Relaxed structures: amorphous Co57B26Al17

A learned potential made each cell by melting and quenching, and DFT then relaxed it at 0 K.

A cell of the glass, with its volume free (17 Al, 26 B and 57 Co atoms), relaxed in r2SCAN:
100
Lattice="9.9328 0 0 0 9.9328 0 0 0 9.9328" pbc="T T T"
Co 3.533 4.093 0.099
Co 4.152 6.51 0.147
Co 6.88 9.584 0.068
B 2.327 0.288 0.481
Co 6.567 7.009 0.473
Co 8.772 8.106 0.506
Al 9.043 5.433 0.615
B 0.709 7.335 0.688
B 7.165 1.832 0.789
Co 5.374 2.562 1.045
Al 5.757 4.869 1.145
Al 0.795 1.615 1.2
Co 1.486 3.897 1.281
Co 4.753 8.389 1.313
Co 3.155 2.066 1.444
B 2.986 5.437 1.486
Co 0.881 9.142 1.495
B 1.155 5.861 1.618
Co 8.772 2.771 1.677
Co 2.473 7.412 1.891
Al 8.627 0.195 2.031
Al 5.895 0.452 2.064
Co 3.121 9.849 2.365
Co 9.616 7.1 2.454
Co 7.076 8.176 2.471
Co 3.973 3.947 2.686
Co 7.633 5.597 2.779
Co 4.593 6.416 2.758
Al 6.744 2.964 3.008
B 0.083 2.255 3.137
Al 9.884 4.55 3.086
Co 4.48 1.738 3.329
Co 2.273 5.492 3.346
B 1.046 8.276 3.4
Co 0.954 0.376 3.583
Co 1.994 2.658 3.633
Al 4.943 8.716 3.803
B 6.307 6.783 3.957
B 8.028 7.301 4.032
Co 8.458 1.554 4.104
Co 5.803 4.785 4.185
Co 2.811 7.928 4.208
Co 9.108 8.96 4.343
B 3.846 4.984 4.535
B 8.674 5.765 4.495
Co 0.55 6.646 4.632
B 9.918 2.823 4.771
Co 8.17 3.921 4.906
Al 3.036 0.632 5.005
Al 5.939 0.925 5.026
Co 4.289 3.011 5.28
Al 1.59 4.355 5.306
Co 6.803 8.45 5.279
Co 4.767 6.752 5.392
B 8.015 0.198 5.517
B 6.358 3.346 5.499
B 2.454 6.459 5.468
Co 0.453 1.166 5.748
Al 1.236 8.572 5.782
B 9.365 5.238 5.993
Co 7.084 5.977 5.95
B 5.263 4.777 6.119
Al 8.901 7.396 6.289
Co 4.439 8.977 6.309
Co 7.752 1.959 6.516
Co 2.345 2.407 6.568
Co 3.367 5.102 6.565
Co 9.873 3.378 6.717
B 5.771 2.315 6.804
B 5.91 7.655 6.891
Co 1.016 6.003 6.975
Co 9.209 9.619 7.083
Co 2.008 0.023 7.422
Co 4.215 1.185 7.436
Co 6.776 4.078 7.406
Co 3.03 7.338 7.486
Al 6.638 9.801 7.46
B 0.741 1.673 7.776
Co 4.477 3.56 7.865
Co 5.359 6.001 7.87
B 8.442 3.298 8.039
Co 8.865 5.317 8.045
Al 1.794 4.076 8.192
Co 7.461 7.475 8.235
B 3.658 9.32 8.163
B 3.498 5.467 8.501
Al 0.459 7.77 8.456
Co 6.154 1.89 8.764
Co 5.141 8.257 8.799
B 8.539 9.102 8.832
Al 8.435 1.335 9.004
B 7.035 5.534 8.962
Co 2.324 1.894 9.114
Co 0.503 0.181 9.244
Co 0.038 3.043 9.296
B 4.257 2.315 9.375
Co 1.784 5.983 9.605
Co 2.582 8.44 9.62
Co 7.528 3.718 9.756
Co 4.305 0.4 9.885

A cell of the glass, with its volume free (17 Al, 26 B and 57 Co atoms), relaxed in r2SCAN:
100
Lattice="9.9153 0 0 0 9.9153 0 0 0 9.9153" pbc="T T T"
Co 9.443 0.167 0.09
Co 5.402 1.221 0.08
Al 5.231 5.45 0.142
B 8.712 6.837 0.218
Co 9.358 2.887 0.378
Co 2.793 8.227 0.409
Co 6.01 3.335 0.543
B 6.028 9.358 0.605
B 1.461 9.685 0.719
B 1.367 4.03 0.818
Al 1.266 6.285 0.928
Al 3.633 3.233 0.984
Al 7.518 1.167 1.219
B 3.462 6.359 1.248
Co 5.086 7.789 1.28
Co 7.81 8.514 1.268
Co 1.152 1.629 1.461
Co 0.316 8.288 1.644
Co 7.167 6.135 1.814
Al 4.151 0.246 1.945
Al 7.714 3.684 2.006
Co 9.773 4.727 1.971
B 9.152 6.651 2.024
B 5.569 4.295 2.16
Co 2.514 4.803 2.445
B 9.517 2.592 2.52
Co 5.525 2.292 2.592
Co 9.273 0.253 2.686
Co 4.755 5.953 2.802
Co 2.439 7.255 2.79
B 6.433 7.807 2.816
B 1.135 3.455 2.94
Co 1.922 9.708 2.942
Co 6.32 9.777 2.908
Co 2.876 2.249 2.976
B 8.469 5.674 3.43
Co 7.927 1.916 3.644
Co 8.565 7.815 3.575
B 0.727 8.205 3.623
Al 4.307 8.175 3.71
Co 6.668 4.519 3.861
B 6.798 6.494 3.886
Al 0.857 5.891 4.013
Co 0.67 1.858 4.103
Al 4.298 3.889 4.16
B 3.244 5.999 4.247
Co 9.187 3.936 4.334
Co 3.97 0.441 4.467
Al 5.896 1.671 4.847
B 2.696 1.942 4.879
Co 1.993 3.827 4.902
Co 6.311 8.163 4.855
Co 0.175 9.612 4.939
B 2.054 0.3 5.075
Co 2.256 8.18 5.136
Al 7.832 9.814 5.138
B 7.45 3.242 5.206
Co 5.166 6.035 5.263
Co 7.892 6.035 5.505
B 6.418 4.544 5.839
Co 8.743 1.977 6.008
B 0.317 3.281 5.969
Al 9.805 7.566 6
Co 3.986 2.291 6.3
Co 0.352 5.255 6.306
Co 2.725 6.072 6.274
Co 4.469 8.064 6.287
Co 1.455 1.686 6.487
B 1.24 9.408 6.606
Co 5.735 0.195 6.72
Co 3.256 0.025 6.863
Co 6.369 2.802 6.913
Al 4.493 4.569 6.998
Al 6.961 7.984 7.147
B 7.547 1.012 7.321
Al 8.447 4.137 7.311
Al 2.023 3.939 7.365
Co 9.16 9.478 7.396
Co 6.551 5.576 7.589
B 1.14 6.247 7.836
Co 2.457 7.89 7.752
B 2.854 1.728 7.975
Co 8.81 6.546 8.002
B 4.558 1.095 8.117
Al 9.739 1.822 8.198
Co 4.546 6.793 8.166
Co 1.472 0.055 8.533
B 6.311 3.873 8.631
Co 4.304 3.003 8.687
Co 4.724 9.045 8.849
Co 7.565 2.306 8.926
Co 7.163 9.774 8.896
Co 0.293 4.856 9.121
Co 0.56 7.836 9.144
B 8.539 8.363 9.076
Co 1.74 2.763 9.308
Co 2.84 5.356 9.259
Co 6.726 7.312 9.436
Co 7.822 4.929 9.664
Co 3.088 0.897 9.888

A cell of the glass, with its volume free (17 Al, 26 B and 57 Co atoms), relaxed in r2SCAN:
100
Lattice="9.9446 0 0 0 9.9446 0 0 0 9.9446" pbc="T T T"
Co 7.289 1.954 0.088
Co 4.765 5.368 0.081
B 6.087 6.801 0.085
Co 6.184 9.793 0.145
Co 1.306 6.364 0.169
Co 1.374 2.651 0.261
B 5.409 3.33 0.397
Co 7.107 4.793 0.401
Co 7.876 7.46 0.473
Co 4.451 7.903 0.52
B 9.396 1.657 0.581
B 3.485 2.569 0.556
Co 3.306 0.386 0.683
B 0.728 4.606 0.758
B 3.074 6.517 0.867
Co 8.981 3.562 0.998
Co 8.489 9.777 0.961
Co 2.751 4.487 1.128
Co 0.978 0.329 1.507
B 6.273 8.296 1.483
Co 5.136 1.711 1.649
Co 9.29 5.856 1.643
B 6.807 3.058 1.731
Co 0.201 8.084 1.73
B 4.898 9.531 1.735
B 0.461 2.19 1.939
Co 6.139 6.35 2.017
Al 2.679 8.503 2.248
Co 2.623 2.19 2.354
Co 5.028 4.042 2.382
Co 8.398 1.816 2.454
Co 1.556 6.164 2.592
Co 3.922 6.314 2.575
Co 6.74 0.055 2.69
Co 0.768 3.94 2.679
Co 7.509 4.556 2.9
Al 7.963 7.45 2.949
Co 9.276 9.552 3.349
Co 4.022 0.356 3.392
B 4.331 2.382 3.442
B 9.46 5.321 3.519
Al 5.226 8.201 3.593
Co 6.437 2.388 3.737
Co 0.518 1.592 3.79
Al 2.954 4.328 3.77
Co 0.087 7.22 4.109
Al 5.406 5.701 4.322
B 7.522 9.115 4.344
Al 9.037 3.346 4.497
Co 1.507 9.283 4.532
Al 2.681 6.999 4.6
Co 8.143 1.093 4.819
B 6.798 4.072 4.818
B 4.816 1.484 4.887
Al 2.522 1.786 4.89
Co 0.965 5.022 4.951
Co 4.798 3.512 5.102
Co 8.217 5.523 5.103
Co 6.907 7.451 5.196
Co 5.995 9.854 5.314
B 0.088 0.521 5.42
Al 3.634 9.607 5.713
Co 8.916 8.753 5.842
B 6.266 1.813 5.862
B 0.882 7.933 5.946
B 9.629 6.644 6.056
Co 0.373 2.401 6.392
Co 7.635 3.167 6.44
Co 2.376 3.518 6.449
Co 3.514 5.52 6.38
Co 6.126 5.191 6.532
B 1.569 6.091 6.545
Al 5.01 7.443 6.572
Co 2.652 7.911 6.836
B 7.015 8.684 6.785
Co 4.377 1.817 6.868
Co 9.601 4.794 6.935
B 4.517 3.827 6.98
Al 8.538 1.034 7.129
Co 0.914 9.665 7.067
Co 7.958 6.756 7.321
Co 6.328 0.551 7.692
B 7.722 4.744 7.838
Co 0.475 7.173 7.87
B 4.75 5.193 8.013
Al 2.295 1.595 8.136
Co 6.083 3.584 8.413
Al 4.153 9.318 8.398
Al 1.302 4.416 8.542
B 6.38 5.89 8.515
Co 6.276 8.052 8.532
Al 8.562 8.867 8.529
Co 8.971 3.058 8.593
Al 3.095 6.531 8.613
Co 3.562 3.647 8.749
Co 0.118 0.85 8.915
Co 4.854 1.643 9.202
Co 9.097 5.478 9.221
Al 1.627 8.822 9.419
B 9.684 7.382 9.754

A cell of the glass, with its volume free (17 Al, 26 B and 57 Co atoms), relaxed in r2SCAN:
100
Lattice="9.9105 0 0 0 9.9105 0 0 0 9.9105" pbc="T T T"
Co 3.235 1.856 0.037
Co 0.803 0.301 0.343
Co 3.098 9.176 0.294
B 1.909 7.383 0.443
Co 6.954 9.604 0.416
B 6.759 5.279 0.589
Co 5.153 7.977 0.645
Co 9.879 6.995 0.717
B 8.21 2.777 0.807
B 0.63 4.904 0.796
Co 7.409 7.247 0.83
B 9.112 1.311 1.209
Co 4.93 0.436 1.25
B 4.896 2.48 1.277
Co 0.909 2.68 1.282
Co 8.612 4.829 1.332
Al 4.648 5.454 1.459
B 3.335 7.496 1.501
Co 2.218 5.781 1.722
Co 8.876 9.124 1.69
Co 6.498 3.585 1.82
Co 2.622 0.946 2.046
Co 1.508 8.466 2.057
Al 3.065 3.307 2.343
Al 7.132 1.163 2.382
Co 6.399 8.668 2.649
Co 8.846 2.767 2.746
Co 6.734 5.948 2.66
Al 8.969 6.934 2.839
Al 0.426 0.643 2.888
Co 3.88 9.136 2.932
Al 0.646 4.627 3.131
Co 4.293 6.903 3.222
Co 4.909 1.754 3.265
B 8.022 4.515 3.293
B 3.108 5.222 3.43
B 8.235 9.35 3.602
Co 5.022 4.519 3.781
Co 1.307 2.483 3.925
B 2.177 8.604 3.862
Co 1.802 6.622 4.05
Co 0.087 8.606 4.179
B 5.834 6.384 4.389
Al 6.761 2.895 4.533
B 5.452 8.149 4.526
B 4.954 9.848 4.541
Al 2.873 0.806 4.591
Co 7.455 7.731 4.63
Co 6.895 0.381 4.741
Co 8.995 1.354 4.796
Co 9.17 3.75 4.983
Co 7.344 5.298 5.087
Al 3.482 3.279 5.156
Al 9.747 6.418 5.322
Al 3.769 5.915 5.389
B 1.594 8.15 5.394
Co 3.597 8.403 5.378
B 8.564 9.164 5.426
Co 4.929 1.521 5.744
B 0.962 2.73 5.742
Co 1.539 4.587 5.69
Co 0.872 0.817 6.159
Co 5.759 6.844 6.343
B 7.557 3.851 6.496
Co 5.512 4.209 6.53
Co 5.808 9.235 6.52
Co 0.197 8.542 6.681
B 3.831 0.123 6.768
Co 1.962 6.746 6.811
B 2.239 9.002 6.81
Co 8.042 7.345 6.885
Co 8.355 0.19 7.071
Co 6.793 1.992 7.145
Co 9.137 5.029 7.093
Al 9.244 2.479 7.181
B 7.057 5.516 7.221
Co 1.904 2.76 7.535
B 1.09 4.504 7.619
Al 3.417 4.873 7.687
Al 4.368 2.365 7.834
B 9.874 6.961 7.827
Al 4.06 7.941 7.871
B 0.321 0.356 8.128
Co 2.423 0.501 8.194
B 6.956 0.385 8.435
Co 6.569 8.141 8.486
Co 4.929 0.171 8.688
Co 1.418 8.261 8.694
Al 7.379 3.78 8.806
Co 5.76 5.964 8.808
Co 1.148 5.866 8.998
Co 8.316 6.014 9.002
B 1.016 1.939 9.133
Al 8.899 8.676 9.069
Co 8.627 1.406 9.222
Co 9.896 3.716 9.183
Co 3.43 6.425 9.52
Co 4.863 3.948 9.633
Co 6.222 1.92 9.754
Co 2.474 4.051 9.797
